Relaxed structures: P42/mnm ZnF2(100) on F-43m LiZnP(110)

3 cells of ZnF2(100) on 2 of LiZnP(110), with [01-1] along [001]; the film is strained by +4.9% and −0.8% in the plane and −2.7% along its normal. The learned potential PET-MAD placed the film on the substrate, for up to three pairs of terminations. DFT then relaxed up to 6 Å on each side of the interface, with the rest of the substrate held and the rest of the film rigid, and the same atoms of each slab alone.

The interface (48 F, 22 Li, 22 P and 46 Zn atoms), relaxed in r2SCAN+rVV10:
138
Lattice="0 5.6894 0 -8.0461 0 0 0 0 53.76" pbc="T T F"
Li -8.044 5.625 7.161
Li -4.021 5.625 7.161
P -6.033 1.413 7.352
P -2.01 1.413 7.352
Zn -4.023 2.505 7.794
Zn 0 2.505 7.794
Zn -6.033 0.046 9.347
Zn -2.01 0.046 9.347
P -8.045 4.304 9.347
P -4.022 4.304 9.347
Li -6.034 2.892 9.449
Li -2.011 2.892 9.449
P -6.034 1.417 11.404
P -2.011 1.417 11.404
Zn -4.023 2.832 11.397
Zn 0 2.832 11.397
Li -8.044 5.682 11.387
Li -4.021 5.682 11.387
Zn -6.035 0 13.392
Zn -2.011 0 13.392
Li -6.035 2.845 13.392
Li -2.011 2.845 13.392
P -4.023 4.267 13.392
P 0 4.267 13.392
Li -4.023 0 15.404
Li 0 0 15.404
P -6.035 1.422 15.404
P -2.011 1.422 15.404
Zn -4.023 2.845 15.404
Zn 0 2.845 15.404
Zn -6.035 0 17.415
Zn -2.011 0 17.415
Li -6.035 2.845 17.415
Li -2.011 2.845 17.415
P -4.023 4.267 17.415
P 0 4.267 17.415
Li -4.023 0 19.427
Li 0 0 19.427
P -6.035 1.422 19.427
P -2.011 1.422 19.427
Zn -4.023 2.845 19.427
Zn 0 2.845 19.427
Zn -6.035 0 21.438
Zn -2.011 0 21.438
Li -6.035 2.845 21.438
Li -2.011 2.845 21.438
P -4.023 4.267 21.438
P 0 4.267 21.438
Li -8.041 0.02 23.419
Zn -4.026 2.845 23.446
Zn -0.013 2.865 23.441
Li -4.04 5.68 23.45
P -6.035 1.426 23.468
P -2.024 1.424 23.465
Li -6.076 2.881 25.393
Li -2.003 2.899 25.411
P -0.017 4.317 25.395
Zn -2.008 0.002 25.475
P -4.026 4.291 25.475
Zn -6.068 5.642 25.521
Zn -4.212 2.634 27.192
Zn -8.032 2.816 27.216
P -6.135 1.346 27.475
P -2.012 1.64 27.539
Li -3.805 5.224 27.921
F -7.765 4.34 28.575
F -4.816 3.919 28.728
Zn -0.931 0.105 28.829
F -2.424 4.539 28.893
Li -6.436 3.684 29.538
Zn -5.571 0.847 29.632
Zn -2.611 2.726 29.662
F -3.703 1.051 30.423
F -0.912 2.929 30.602
F -0.933 0.249 30.84
F -6.17 5.078 30.756
F -6.257 2.284 30.864
F -3.524 3.802 31.158
Zn -2.699 5.567 31.811
Zn -0.1 1.87 31.957
Zn -5.373 3.817 32.056
F -1.951 1.554 32.831
F -7.223 3.48 32.891
F -4.487 5.453 32.872
F -7.25 0.672 33.234
F -1.855 4.451 33.26
F -4.602 2.578 33.35
Zn -5.4 0.895 34.191
Zn -2.718 2.792 34.191
Zn -0.036 4.688 34.191
F -3.538 1.102 35.09
F -0.856 2.999 35.09
F -6.22 4.895 35.09
F -0.856 0.154 35.569
F -6.22 2.05 35.569
F -3.538 3.947 35.569
Zn -0.036 1.843 36.469
Zn -5.4 3.74 36.469
Zn -2.718 5.636 36.469
F -1.896 1.635 37.371
F -7.26 3.532 37.371
F -4.578 5.428 37.371
F -7.26 0.686 37.845
F -4.578 2.583 37.845
F -1.896 4.479 37.845
Zn -5.4 0.895 38.748
Zn -2.718 2.792 38.748
Zn -0.036 4.688 38.748
F -3.538 1.102 39.648
F -0.856 2.999 39.648
F -6.22 4.895 39.648
F -0.856 0.154 40.126
F -6.22 2.05 40.126
F -3.538 3.947 40.126
Zn -0.036 1.843 41.026
Zn -5.4 3.74 41.026
Zn -2.718 5.636 41.026
F -1.901 1.635 41.918
F -7.265 3.531 41.918
F -4.583 5.428 41.918
F -7.265 0.689 42.413
F -4.583 2.585 42.413
F -1.901 4.481 42.413
Zn -5.397 0.895 43.304
Zn -2.715 2.791 43.304
Zn -0.033 4.688 43.304
F -3.516 1.082 44.185
F -0.834 2.978 44.185
F -6.198 4.875 44.185
F -0.805 0.079 44.752
F -6.169 1.975 44.752
F -3.487 3.872 44.752
Zn -0.057 1.893 45.64
Zn -5.421 3.79 45.64
Zn -2.739 5.686 45.64
F -1.712 1.393 46.568
F -7.076 3.289 46.568
F -4.394 5.186 46.568

The strained slab of P42/mnm ZnF2(100) alone (48 F and 24 Zn atoms), relaxed in r2SCAN+rVV10:
72
Lattice="0 5.6894 0 -8.0461 0 0 0 0 32" pbc="T T F"
F -6.989 0.557 7.05
F -1.622 4.344 7.048
F -4.312 2.462 7.052
Zn -5.371 1.066 7.976
Zn -2.688 2.956 7.979
Zn -0.006 4.852 7.978
F -3.528 1.018 8.851
F -0.849 2.914 8.861
F -6.215 4.808 8.858
F -0.854 0.16 9.441
F -6.217 2.055 9.445
F -3.536 3.955 9.442
Zn -0.064 1.872 10.321
Zn -5.428 3.771 10.32
Zn -2.746 5.667 10.318
F -1.938 1.662 11.206
F -7.299 3.559 11.207
F -4.618 5.46 11.203
F -7.292 0.717 11.698
F -4.61 2.615 11.698
F -1.929 4.511 11.698
Zn -5.428 0.926 12.589
Zn -2.746 2.822 12.589
Zn -0.064 4.719 12.589
F -3.566 1.133 13.488
F -0.884 3.029 13.488
F -6.248 4.926 13.488
F -0.884 0.184 13.967
F -6.248 2.081 13.967
F -3.566 3.977 13.967
Zn -0.064 1.874 14.867
Zn -5.428 3.771 14.867
Zn -2.746 5.667 14.867
F -1.924 1.666 15.768
F -7.288 3.562 15.768
F -4.606 5.459 15.768
F -7.288 0.717 16.243
F -4.606 2.613 16.243
F -1.924 4.51 16.243
Zn -5.428 0.926 17.146
Zn -2.746 2.822 17.146
Zn -0.064 4.719 17.146
F -3.566 1.133 18.045
F -0.884 3.029 18.045
F -6.248 4.926 18.045
F -0.884 0.184 18.524
F -6.248 2.081 18.524
F -3.566 3.977 18.524
Zn -0.064 1.874 19.424
Zn -5.428 3.771 19.424
Zn -2.746 5.667 19.424
F -1.929 1.665 20.315
F -7.293 3.562 20.315
F -4.611 5.458 20.315
F -7.293 0.719 20.81
F -4.611 2.616 20.81
F -1.929 4.512 20.81
Zn -5.426 0.925 21.702
Zn -2.744 2.822 21.702
Zn -0.061 4.718 21.702
F -3.544 1.113 22.583
F -0.862 3.009 22.583
F -6.226 4.905 22.583
F -0.833 0.109 23.149
F -6.197 2.006 23.149
F -3.515 3.902 23.149
Zn -2.767 0.028 24.038
Zn -0.085 1.924 24.038
Zn -5.449 3.82 24.038
F -1.74 1.423 24.965
F -7.104 3.32 24.965
F -4.422 5.216 24.965
